Relaxed structures: Fm-3m SrF2(110) on I4/mcm BaTe2(112)

3 cells of SrF2(110) on 1 of BaTe2(112), with [1-1-2] along [11-1]; the film is strained by +1.9% and −4.1% in the plane and +1.1% along its normal. The learned potential PET-MAD placed the film on the substrate, for up to three pairs of terminations. DFT then relaxed up to 6 Å on each side of the interface, with the rest of the substrate held and the rest of the film rigid, and the same atoms of each slab alone.

The interface (14 Ba, 54 F, 27 Sr and 28 Te atoms), relaxed in r2SCAN+rVV10:
123
Lattice="6.7786 0 0 0 10.1912 0 0 0 56" pbc="T T F"
Te 5.68 7.645 7.618
Te 4.517 1.152 8.541
Te 4.516 3.946 8.542
Ba 1.087 5.148 8.686
Ba 1.089 10.141 8.688
Te 3.592 7.648 9.444
Te 1.753 2.55 10.994
Ba 4.125 0.016 11.934
Ba 4.123 5.083 11.933
Te 0.747 6.253 11.958
Te 0.749 9.028 11.96
Te 6.461 2.548 12.866
Te 4.729 7.643 14.385
Ba 0.291 0 15.306
Te 3.68 1.152 15.306
Te 3.68 3.944 15.306
Ba 0.291 5.096 15.306
Te 2.631 7.643 16.227
Te 0.899 2.548 17.746
Ba 3.239 0 18.666
Ba 3.239 5.096 18.666
Te 6.628 6.247 18.666
Te 6.628 9.04 18.666
Te 5.579 2.548 19.587
Te 3.847 7.643 21.106
Ba 6.187 0 22.027
Te 2.798 1.152 22.027
Te 2.798 3.944 22.027
Ba 6.187 5.096 22.027
Te 1.748 7.643 22.948
Te 0.017 2.548 24.467
Te 5.781 6.313 25.318
Te 5.671 9.107 25.344
Ba 2.438 5.173 25.351
Ba 2.296 10.127 25.448
Te 4.644 2.575 26.25
Te 3.22 7.669 28.126
Ba 5.786 4.888 28.576
Te 1.336 1.273 28.656
Te 2.315 3.936 28.717
Te 0.562 7.988 28.935
Ba 4.718 0.445 29.301
F 5.622 4.792 31.186
F 3.614 1.367 31.61
F 5.662 9.809 31.614
Sr 1.275 0.44 31.921
Sr 3.39 3.924 31.914
Sr 5.764 7.249 31.904
F 1.252 2.876 32.068
F 3.538 6.336 32.05
F 1.053 8.299 32.349
Sr 4.668 0.463 33.84
F 4.609 3.008 33.831
F 0.139 1.264 33.945
Sr 0.128 3.79 33.941
F 0.01 6.236 33.872
Sr 2.389 7.238 33.947
F 4.704 8.167 33.914
F 2.378 4.715 34.002
F 2.439 9.863 33.955
Sr 1.281 0.432 35.991
F 3.59 1.337 35.96
F 1.235 2.945 35.98
Sr 3.53 3.831 35.994
F 5.812 4.691 35.996
F 3.518 6.361 36.001
Sr 5.787 7.237 35.971
F 1.29 8.102 35.989
F 5.758 9.762 35.968
Sr 4.667 0.436 38.041
F 0.176 1.307 38.04
F 4.64 2.962 38.041
Sr 0.148 3.833 38.041
F 2.436 4.704 38.04
F 0.121 6.359 38.041
Sr 2.407 7.23 38.041
F 4.695 8.101 38.04
F 2.381 9.756 38.041
Sr 1.278 0.436 40.106
F 3.566 1.307 40.105
F 1.251 2.962 40.105
Sr 3.537 3.833 40.106
F 5.825 4.704 40.105
F 3.51 6.359 40.105
Sr 5.797 7.23 40.106
F 1.306 8.101 40.105
F 5.77 9.756 40.105
Sr 4.667 0.436 42.17
F 0.176 1.307 42.169
F 4.64 2.962 42.17
Sr 0.148 3.833 42.17
F 2.436 4.704 42.169
F 0.121 6.359 42.17
Sr 2.407 7.23 42.17
F 4.695 8.101 42.169
F 2.381 9.756 42.17
Sr 1.279 0.437 44.215
F 3.574 1.304 44.246
F 1.25 2.962 44.246
Sr 3.538 3.834 44.215
F 5.833 4.7 44.246
F 3.51 6.359 44.246
Sr 5.798 7.231 44.215
F 1.314 8.098 44.246
F 5.769 9.756 44.246
F 0.175 1.305 46.276
F 4.642 2.963 46.275
F 2.434 4.702 46.276
F 0.123 6.36 46.275
F 4.694 8.099 46.276
F 2.383 9.757 46.275
Sr 4.667 0.434 46.353
Sr 0.147 3.831 46.353
Sr 2.407 7.228 46.353
Sr 1.278 0.433 48.218
Sr 3.538 3.83 48.218
Sr 5.797 7.227 48.218
F 3.522 1.367 48.343
F 1.302 2.895 48.342
F 5.782 4.764 48.343
F 3.562 6.292 48.342
F 1.263 8.161 48.343
F 5.821 9.689 48.342

The strained slab of Fm-3m SrF2(110) alone (54 F and 27 Sr atoms), relaxed in r2SCAN+rVV10:
81
Lattice="6.7786 0 0 0 10.1912 0 0 0 30.24" pbc="T T F"
F 3.543 1.364 6.883
F 1.321 2.893 6.884
F 5.804 4.761 6.884
F 3.581 6.29 6.882
F 1.283 8.158 6.882
F 5.841 9.686 6.887
Sr 1.299 0.431 7.01
Sr 3.559 3.827 7.01
Sr 5.819 7.224 7.011
Sr 4.687 0.433 8.871
Sr 0.169 3.828 8.871
F 2.456 4.698 8.95
Sr 2.429 7.225 8.867
F 0.196 1.3 8.951
F 4.665 2.958 8.951
F 0.147 6.357 8.951
F 4.715 8.094 8.95
F 2.405 9.753 8.95
Sr 1.298 0.429 11.012
F 3.592 1.302 10.981
F 1.269 2.958 10.982
Sr 3.557 3.828 11.012
F 5.851 4.698 10.983
F 3.528 6.354 10.983
Sr 5.817 7.224 11.012
F 1.333 8.096 10.983
F 5.788 9.752 10.983
Sr 4.688 0.432 13.057
F 0.198 1.303 13.056
F 4.661 2.958 13.056
Sr 0.169 3.829 13.057
F 2.457 4.7 13.056
F 0.142 6.355 13.056
Sr 2.428 7.226 13.057
F 4.716 8.097 13.056
F 2.402 9.752 13.056
Sr 1.299 0.432 15.121
F 3.587 1.303 15.12
F 1.272 2.958 15.121
Sr 3.558 3.829 15.121
F 5.846 4.7 15.12
F 3.531 6.355 15.121
Sr 5.818 7.226 15.121
F 1.327 8.097 15.12
F 5.791 9.752 15.121
Sr 4.688 0.432 17.186
F 0.198 1.303 17.185
F 4.661 2.958 17.185
Sr 0.169 3.829 17.186
F 2.457 4.7 17.185
F 0.142 6.355 17.185
Sr 2.428 7.226 17.186
F 4.716 8.097 17.185
F 2.402 9.752 17.185
Sr 1.3 0.433 19.23
Sr 3.559 3.83 19.23
Sr 5.819 7.227 19.23
F 3.595 1.299 19.262
F 1.271 2.958 19.262
F 5.854 4.696 19.262
F 3.531 6.355 19.262
F 1.335 8.094 19.262
F 5.79 9.752 19.262
F 0.196 1.301 21.292
F 4.663 2.959 21.29
F 2.455 4.698 21.292
F 0.144 6.356 21.29
F 4.715 8.095 21.292
F 2.404 9.753 21.29
Sr 4.688 0.43 21.369
Sr 0.168 3.827 21.369
Sr 2.428 7.224 21.369
Sr 1.299 0.429 23.233
Sr 3.559 3.826 23.233
Sr 5.818 7.223 23.233
F 3.543 1.363 23.358
F 1.323 2.891 23.357
F 5.803 4.76 23.358
F 3.583 6.288 23.357
F 1.284 8.157 23.358
F 5.843 9.685 23.357
